Relaxed structures: P63/mmc WS2(0001) on I-42d CuInS2(101)

8 cells of WS2(0001) on 2 of CuInS2(101), with [1-100] along [010]; the film is strained by +0.2% and −2.2% in the plane and +1.1% along its normal. The learned potential PET-MAD placed the film on the substrate, for up to three pairs of terminations. DFT then relaxed up to 6 Å on each side of the interface, with the rest of the substrate held and the rest of the film rigid, and the same atoms of each slab alone.

The interface (20 Cu, 20 In, 104 S and 32 W atoms), relaxed in r2SCAN+rVV10:
176
Lattice="5.4971 0 0 0 12.3887 0 0 0 61.44" pbc="T T F"
S 1.353 5.666 6.707
S 4.101 11.86 6.707
S 4.359 3.288 7.908
S 1.611 9.483 7.908
In 3.139 1.217 7.992
In 0.39 7.411 7.992
In 2.766 5.019 8.572
In 0.017 11.214 8.572
S 1.266 0.827 9.489
S 4.014 7.021 9.489
Cu 5.394 2.672 9.847
Cu 2.646 8.867 9.847
S 1.237 4.461 10.491
S 3.985 10.655 10.491
Cu 2.767 0.115 11.093
Cu 0.018 6.309 11.093
S 4.109 1.922 11.603
S 1.361 8.117 11.603
In 2.748 3.852 12.351
In 0 10.046 12.351
S 4.282 5.705 12.967
S 1.534 11.899 12.967
In 0 1.364 13.583
In 2.748 7.559 13.583
S 1.374 3.289 14.341
S 4.123 9.483 14.341
Cu 0 5.071 14.814
Cu 2.748 11.266 14.814
S 3.963 0.73 15.43
S 1.215 6.925 15.43
Cu 2.748 2.584 16.046
Cu 0 8.778 16.046
S 4.123 4.367 16.518
S 1.374 10.561 16.518
In 0 0.097 17.277
In 2.748 6.291 17.277
S 1.534 1.95 17.893
S 4.282 8.144 17.893
In 0 3.803 18.509
In 2.748 9.998 18.509
S 1.374 5.728 19.268
S 4.123 11.922 19.268
Cu 2.748 1.316 19.74
Cu 0 7.51 19.74
S 3.963 3.17 20.356
S 1.215 9.364 20.356
Cu 2.748 5.023 20.972
Cu 0 11.217 20.972
S 1.374 0.611 21.445
S 4.123 6.806 21.445
In 0 2.536 22.204
In 2.748 8.73 22.204
S 1.534 4.389 22.819
S 4.282 10.584 22.819
In 2.748 0.048 23.435
In 0 6.243 23.435
S 4.123 1.972 24.194
S 1.374 8.167 24.194
Cu 2.748 3.755 24.667
Cu 0 9.95 24.667
S 3.963 5.609 25.282
S 1.215 11.803 25.282
Cu 0.007 1.277 25.896
Cu 2.785 7.484 25.869
S 1.389 3.056 26.367
S 4.117 9.281 26.363
In 5.481 4.94 27.125
In 2.717 11.159 27.157
S 1.444 6.873 27.631
S 4.236 0.651 27.717
In 2.699 2.488 28.418
In 5.433 8.709 28.397
Cu 3.011 6.382 29.058
Cu 0.33 0.268 29.205
S 4.094 4.441 29.151
S 1.345 10.646 29.22
S 4.098 7.894 30.221
S 1.31 1.909 30.299
Cu 2.628 9.465 30.573
Cu 0.029 3.679 30.686
S 2.694 3.016 32.939
S 5.443 4.535 32.867
S 2.683 6.126 32.888
S 5.456 7.683 32.918
S 2.657 9.268 32.909
S 5.419 10.791 32.925
S 2.672 12.331 32.94
S 5.409 1.456 32.971
W 1.751 1.484 34.518
W 4.505 3.026 34.511
W 1.767 4.578 34.478
W 4.514 6.127 34.455
W 1.764 7.677 34.481
W 4.506 9.224 34.481
W 1.74 10.787 34.515
W 4.488 12.314 34.533
S 5.438 4.595 36.046
S 2.698 6.13 36.044
S 5.432 7.666 36.049
S 5.42 1.484 36.1
S 2.677 3.047 36.082
S 2.681 9.219 36.06
S 5.415 10.754 36.087
S 2.662 12.324 36.102
S 1.745 1.487 39.193
S 4.493 3.035 39.193
S 1.745 4.584 39.193
S 4.493 6.133 39.193
S 1.745 7.681 39.193
S 4.493 9.23 39.193
S 1.745 10.778 39.193
S 4.493 12.327 39.193
W 5.415 1.487 40.766
W 2.666 3.036 40.766
W 5.415 4.584 40.766
W 2.666 6.133 40.766
W 5.415 7.682 40.766
W 2.666 9.23 40.766
W 5.415 10.779 40.766
W 2.666 12.327 40.766
S 1.744 1.487 42.339
S 4.493 3.036 42.339
S 1.744 4.585 42.339
S 4.493 6.133 42.339
S 1.744 7.682 42.339
S 4.493 9.23 42.339
S 1.744 10.779 42.339
S 4.493 12.328 42.339
S 5.409 1.488 45.471
S 2.66 3.037 45.471
S 5.409 4.585 45.471
S 2.66 6.134 45.471
S 5.409 7.682 45.471
S 2.66 9.231 45.471
S 5.409 10.78 45.471
S 2.66 12.328 45.471
W 1.739 1.487 47.043
W 4.487 3.036 47.043
W 1.739 4.585 47.043
W 4.487 6.133 47.043
W 1.739 7.682 47.043
W 4.487 9.23 47.043
W 1.739 10.779 47.043
W 4.487 12.328 47.043
S 5.409 1.487 48.615
S 2.661 3.036 48.615
S 5.409 4.585 48.615
S 2.661 6.133 48.615
S 5.409 7.682 48.615
S 2.661 9.23 48.615
S 5.409 10.779 48.615
S 2.661 12.327 48.615
S 1.744 1.483 51.67
S 4.493 3.031 51.67
S 1.744 4.58 51.67
S 4.493 6.129 51.67
S 1.744 7.677 51.67
S 4.493 9.226 51.67
S 1.744 10.774 51.67
S 4.493 12.323 51.67
W 5.414 1.482 53.242
W 2.666 3.031 53.242
W 5.414 4.579 53.242
W 2.666 6.128 53.242
W 5.414 7.676 53.242
W 2.666 9.225 53.242
W 5.414 10.774 53.242
W 2.666 12.322 53.242
S 1.747 1.482 54.814
S 4.495 3.031 54.814
S 1.747 4.58 54.814
S 4.495 6.128 54.814
S 1.747 7.677 54.814
S 4.495 9.225 54.814
S 1.747 10.774 54.814
S 4.495 12.322 54.814

The strained slab of P63/mmc WS2(0001) alone (64 S and 32 W atoms), relaxed in r2SCAN+rVV10:
96
Lattice="5.4971 0 0 0 12.3887 0 0 0 35.84" pbc="T T F"
S 5.418 1.511 7.011
S 2.67 3.059 7.011
S 5.418 4.608 7.011
S 2.67 6.157 7.011
S 5.418 7.705 7.011
S 2.669 9.253 7.011
S 5.418 10.802 7.012
S 2.67 12.35 7.01
W 1.748 1.51 8.583
W 4.496 3.059 8.583
W 1.747 4.607 8.583
W 4.496 6.156 8.583
W 1.747 7.704 8.583
W 4.496 9.253 8.583
W 1.748 10.802 8.583
W 4.496 12.35 8.583
S 5.418 1.512 10.155
S 2.67 3.06 10.155
S 5.418 4.608 10.155
S 2.67 6.158 10.155
S 5.418 7.706 10.155
S 2.67 9.254 10.155
S 5.418 10.803 10.155
S 2.67 12.351 10.154
S 1.752 1.508 13.208
S 4.501 3.056 13.208
S 1.752 4.605 13.208
S 4.501 6.154 13.208
S 1.752 7.702 13.208
S 4.501 9.251 13.208
S 1.752 10.799 13.208
S 4.501 12.348 13.208
W 5.422 1.508 14.781
W 2.674 3.057 14.781
W 5.422 4.606 14.781
W 2.674 6.154 14.781
W 5.422 7.703 14.781
W 2.674 9.251 14.781
W 5.422 10.8 14.781
W 2.674 12.348 14.781
S 1.752 1.508 16.354
S 4.5 3.057 16.354
S 1.752 4.606 16.354
S 4.5 6.154 16.354
S 1.752 7.703 16.354
S 4.5 9.251 16.354
S 1.752 10.8 16.354
S 4.5 12.349 16.354
S 5.417 1.509 19.487
S 2.668 3.058 19.487
S 5.417 4.606 19.487
S 2.668 6.155 19.487
S 5.417 7.703 19.487
S 2.668 9.252 19.487
S 5.417 10.801 19.487
S 2.668 12.349 19.487
W 1.746 1.508 21.059
W 4.495 3.057 21.059
W 1.746 4.606 21.059
W 4.495 6.154 21.059
W 1.746 7.703 21.059
W 4.495 9.252 21.059
W 1.746 10.8 21.059
W 4.495 12.349 21.059
S 5.417 1.508 22.631
S 2.668 3.057 22.631
S 5.417 4.606 22.631
S 2.668 6.154 22.631
S 5.417 7.703 22.631
S 2.668 9.251 22.631
S 5.417 10.8 22.631
S 2.668 12.348 22.631
S 1.752 1.504 25.686
S 4.5 3.053 25.686
S 1.752 4.601 25.686
S 4.5 6.15 25.686
S 1.752 7.698 25.686
S 4.5 9.247 25.686
S 1.752 10.796 25.686
S 4.5 12.344 25.686
W 5.422 1.503 27.258
W 2.674 3.052 27.258
W 5.422 4.6 27.258
W 2.674 6.149 27.258
W 5.422 7.697 27.258
W 2.674 9.246 27.258
W 5.422 10.795 27.258
W 2.674 12.343 27.258
S 1.754 1.504 28.83
S 4.503 3.052 28.83
S 1.754 4.601 28.83
S 4.503 6.149 28.83
S 1.754 7.698 28.83
S 4.503 9.246 28.83
S 1.754 10.795 28.83
S 4.503 12.344 28.83

The interface (20 Cu, 20 In, 104 S and 32 W atoms), relaxed in r2SCAN+rVV10:
176
Lattice="5.4971 0 0 0 12.3887 0 0 0 61.44" pbc="T T F"
S 1.465 2.058 6.502
S 4.213 8.253 6.502
Cu 5.491 0.662 7.139
Cu 2.743 6.857 7.139
Cu 0.31 3.42 7.79
Cu 3.058 9.614 7.79
S 1.242 5.568 7.969
S 3.99 11.762 7.969
In 2.645 1.441 8.55
In 5.393 7.635 8.55
S 4.224 3.237 9.334
S 1.476 9.432 9.334
In 2.75 5.154 9.918
In 0.001 11.348 9.918
S 1.394 0.859 10.657
S 4.143 7.053 10.657
Cu 0.013 2.629 11.14
Cu 2.761 8.823 11.14
S 1.215 4.486 11.752
S 3.963 10.68 11.752
Cu 2.748 0.145 12.367
Cu 0 6.339 12.367
S 4.123 1.927 12.84
S 1.374 8.122 12.84
In 2.748 3.852 13.599
In 0 10.046 13.599
S 4.282 5.705 14.215
S 1.534 11.899 14.215
In 0 1.364 14.831
In 2.748 7.559 14.831
S 1.374 3.289 15.589
S 4.123 9.483 15.589
Cu 0 5.071 16.062
Cu 2.748 11.266 16.062
S 3.963 0.73 16.678
S 1.215 6.925 16.678
Cu 2.748 2.584 17.294
Cu 0 8.778 17.294
S 4.123 4.367 17.767
S 1.374 10.561 17.767
In 0 0.097 18.525
In 2.748 6.291 18.525
S 1.534 1.95 19.141
S 4.282 8.144 19.141
In 0 3.803 19.757
In 2.748 9.998 19.757
S 1.374 5.728 20.516
S 4.123 11.922 20.516
Cu 2.748 1.316 20.988
Cu 0 7.51 20.988
S 3.963 3.17 21.604
S 1.215 9.364 21.604
Cu 2.748 5.023 22.22
Cu 0 11.217 22.22
S 1.374 0.611 22.693
S 4.123 6.806 22.693
In 0 2.536 23.452
In 2.748 8.73 23.452
S 1.534 4.389 24.067
S 4.282 10.584 24.067
In 2.748 0.048 24.683
In 0 6.243 24.683
S 4.11 1.973 25.442
S 1.354 8.172 25.44
Cu 2.738 3.767 25.942
Cu 5.478 9.968 25.948
S 3.974 5.619 26.528
S 1.223 11.817 26.526
Cu 5.39 1.195 27.207
Cu 2.642 7.387 27.191
S 3.989 9.247 27.549
S 1.259 3.048 27.55
In 0.027 5.069 28.423
In 2.76 11.27 28.434
In 3.089 2.657 29.101
S 1.607 6.801 29.142
In 0.328 8.836 29.087
S 4.346 0.608 29.152
S 1.228 10.707 30.225
S 4.064 4.481 30.262
S 2.565 0.997 33.122
S 5.314 2.544 33.123
S 2.555 4.091 33.135
S 5.321 5.649 33.129
S 2.57 7.193 33.121
S 5.319 8.743 33.126
S 2.588 10.289 33.147
S 5.314 11.84 33.133
W 4.391 0.999 34.704
W 1.639 2.544 34.705
W 4.391 4.096 34.695
W 1.644 5.646 34.703
W 4.393 7.193 34.702
W 1.65 8.741 34.702
W 4.4 10.291 34.713
W 1.646 11.837 34.703
S 2.566 0.998 36.277
S 5.311 2.55 36.276
S 2.567 4.094 36.275
S 5.314 5.642 36.275
S 2.57 7.192 36.278
S 5.322 8.737 36.279
S 2.57 10.289 36.283
S 5.32 11.843 36.282
S 4.378 1.003 39.398
S 1.63 2.551 39.398
S 4.378 4.1 39.398
S 1.63 5.649 39.398
S 4.378 7.197 39.398
S 1.63 8.746 39.398
S 4.378 10.294 39.398
S 1.63 11.843 39.398
W 2.551 1.003 40.971
W 5.3 2.552 40.971
W 2.551 4.1 40.971
W 5.3 5.649 40.971
W 2.551 7.198 40.971
W 5.3 8.746 40.971
W 2.551 10.295 40.971
W 5.3 11.843 40.971
S 4.378 1.003 42.544
S 1.629 2.552 42.544
S 4.378 4.101 42.544
S 1.629 5.649 42.544
S 4.378 7.198 42.544
S 1.629 8.746 42.544
S 4.378 10.295 42.544
S 1.629 11.844 42.544
S 2.546 1.004 45.677
S 5.294 2.553 45.677
S 2.546 4.101 45.677
S 5.294 5.65 45.677
S 2.546 7.198 45.677
S 5.294 8.747 45.677
S 2.546 10.296 45.677
S 5.294 11.844 45.677
W 4.372 1.003 47.249
W 1.624 2.552 47.249
W 4.372 4.101 47.249
W 1.624 5.649 47.249
W 4.372 7.198 47.249
W 1.624 8.746 47.249
W 4.372 10.295 47.249
W 1.624 11.844 47.249
S 2.546 1.003 48.821
S 5.294 2.552 48.821
S 2.546 4.1 48.821
S 5.294 5.649 48.821
S 2.546 7.198 48.821
S 5.294 8.746 48.821
S 2.546 10.295 48.821
S 5.294 11.843 48.821
S 4.378 0.999 51.876
S 1.63 2.547 51.876
S 4.378 4.096 51.876
S 1.63 5.645 51.876
S 4.378 7.193 51.876
S 1.63 8.742 51.876
S 4.378 10.29 51.876
S 1.63 11.839 51.876
W 2.551 0.998 53.448
W 5.3 2.547 53.448
W 2.551 4.095 53.448
W 5.3 5.644 53.448
W 2.551 7.192 53.448
W 5.3 8.741 53.448
W 2.551 10.29 53.448
W 5.3 11.838 53.448
S 4.38 0.998 55.02
S 1.632 2.547 55.02
S 4.38 4.096 55.02
S 1.632 5.644 55.02
S 4.38 7.193 55.02
S 1.632 8.741 55.02
S 4.38 10.29 55.02
S 1.632 11.838 55.02
